Relaxed structures from a DFT study of an O vacancy holding one H in amorphous In-Ga-Zn oxide (In:Ga:Zn = 1:3:6)

They can include metastable forms and reference structures, such as a clean host or a free molecule. Learned potentials proposed many of the starting structures, and made any amorphous part.

A periodic cell (Ga21HIn7O83Zn42, charge +1), relaxed in HSE06:
154
Lattice="12.5287 0 0 0 12.5287 0 0 0 12.5287" pbc="T T T"
O 1.496 5.133 0.022
Zn 9.247 4.288 0.125
O 10.446 5.921 0.088
O 4.676 12.086 0.109
Zn 3.432 5.707 0.276
Zn 11.671 1.789 0.389
In 8.473 8.878 0.561
Ga 9.381 12.183 0.605
O 6.458 1.968 0.81
O 7.303 5.107 0.869
O 10.524 3.186 1.033
O 3.235 9.462 0.967
O 6.648 9.713 1.062
Ga 6.076 3.701 1.236
Zn 4.967 8.627 1.325
O 9.7 10.446 1.284
O 0.16 10.097 1.545
Zn 4.943 0.765 1.616
Zn 1.942 2.158 1.594
Zn 1.499 8.579 1.675
O 0.213 0.999 1.816
O 0.053 6.64 1.755
Ga 1.223 5.26 1.946
Zn 1.153 11.799 1.878
Zn 10.668 6.705 2.039
O 8.777 7.514 2.044
O 9.364 0.644 2.124
O 2.91 5.941 2.108
O 3.264 1.085 2.475
Ga 11.156 10.136 2.542
O 6.49 12.505 2.541
Zn 7.974 5.794 2.606
Ga 9.991 3.406 2.748
O 1.141 3.627 2.711
O 5.132 3.617 2.743
Zn 7.085 10.789 2.732
Ga 7.742 1.284 2.783
O 8.14 3.132 2.809
Zn 11.138 0.702 3.026
O 9.92 5.221 3.118
O 4.987 7.961 3.115
O 11.005 8.49 3.347
Ga 3.48 7.009 3.463
O 1.973 8.097 3.546
O 1.956 11.362 3.667
O 11.324 11.493 3.744
Zn 9.074 8.463 3.833
O 10.946 2.407 4.004
Ga 2.782 0.454 4.101
O 7.587 9.632 4.056
Ga 5.299 4.64 4.169
O 6.956 5.501 4.216
Zn 0.119 7.873 4.448
In 0.459 2.878 4.488
Zn 5.738 9.081 4.489
Zn 2.475 9.676 4.635
O 7.753 1.376 4.652
O 3.998 5.769 4.721
Zn 7.745 3.415 4.771
O 1.215 1.063 4.888
Zn 10.382 5.625 5.004
Zn 0.322 11.623 4.953
O 12.334 6.037 5.06
O 4.196 0.52 5.265
O 4.224 9.996 5.332
O 9.23 7.247 5.357
O 0.642 9.503 5.462
O 5.815 3.448 5.591
Zn 7.311 6.772 5.641
O 9.246 4.115 5.797
Ga 7.953 0.342 6.112
Ga 5.149 1.773 6.135
Zn 10.443 2.573 6.086
O 12.17 3.5 6.289
O 6.39 8.391 6.255
Zn 3.35 5.939 6.514
O 8.586 11.206 6.488
Zn 3.844 11.522 6.504
Ga 0.491 5.151 6.552
O 2.185 4.304 6.729
Zn 7.769 9.585 6.73
O 9.501 1.098 6.914
O 3.086 7.723 6.926
O 12.185 11.648 6.906
H 2.256 11.799 6.931
Zn 10.061 7.806 6.988
Zn 4.602 8.813 7.04
O 6.44 0.815 7.062
Ga 0.228 9.825 7.21
Zn 6.035 4.406 7.338
O 7.303 5.908 7.38
Zn 10.274 11.758 7.37
O 10.659 6.043 7.638
O 4.34 2.292 7.731
O 11.146 9.161 7.726
In 9.049 4.791 7.779
O 0.75 6.35 7.915
O 4.414 5.136 8.014
Zn 0.754 0.114 8.146
Ga 3.227 3.683 8.16
O 4.473 10.558 8.164
O 8.64 8.562 8.276
O 7.262 3.412 8.523
Zn 2.032 7.742 8.545
Zn 8.727 1.824 8.569
O 1.384 9.578 8.569
O 10.04 3.201 8.651
Zn 5.894 1.627 8.838
Ga 11.877 6.113 9.017
In 7.296 7.223 9.063
O 5.431 8.081 9.107
Zn 2.669 10.897 9.111
O 11.675 0.765 9.163
O 9.674 11.319 9.311
O 2.045 0.136 9.499
Zn 4.41 6.36 9.539
In 10.289 9.225 9.652
Ga 5.15 9.799 9.701
O 7.593 0.948 9.779
In 11.597 2.755 9.773
O 8.677 5.652 9.787
O 2.925 3.572 9.973
Zn 7.923 11.619 9.999
Ga 7.381 4.296 10.146
O 12.288 4.706 10.156
O 2.739 6.919 10.16
O 6.163 5.686 10.313
O 11.401 7.355 10.293
Ga 11.035 12.085 10.384
O 6.59 10.432 10.54
O 5.528 2.123 10.686
O 11.653 10.413 10.745
O 3.605 9.999 10.762
Zn 1.383 3.836 11.136
Zn 9.664 6.662 11.07
O 8.857 8.43 11.148
Zn 1.725 0.816 11.246
Ga 4.064 2.934 11.349
O 0.234 2.229 11.359
O 8.14 3.242 11.418
Zn 2.991 8.211 11.544
Ga 7.141 1.61 11.589
O 10.639 0.337 11.991
In 12.48 6.533 12.049
Zn 0.386 10.078 12.073
O 7.852 12.379 12.131
Zn 6.048 6.018 12.205
O 1.115 8.251 12.233
O 2.716 2.17 12.317
Zn 6.291 11.176 12.323
O 4.767 4.293 12.444
Ga 3.329 10.933 12.405
O 1.649 11.678 12.393
O 4.638 7.252 12.467
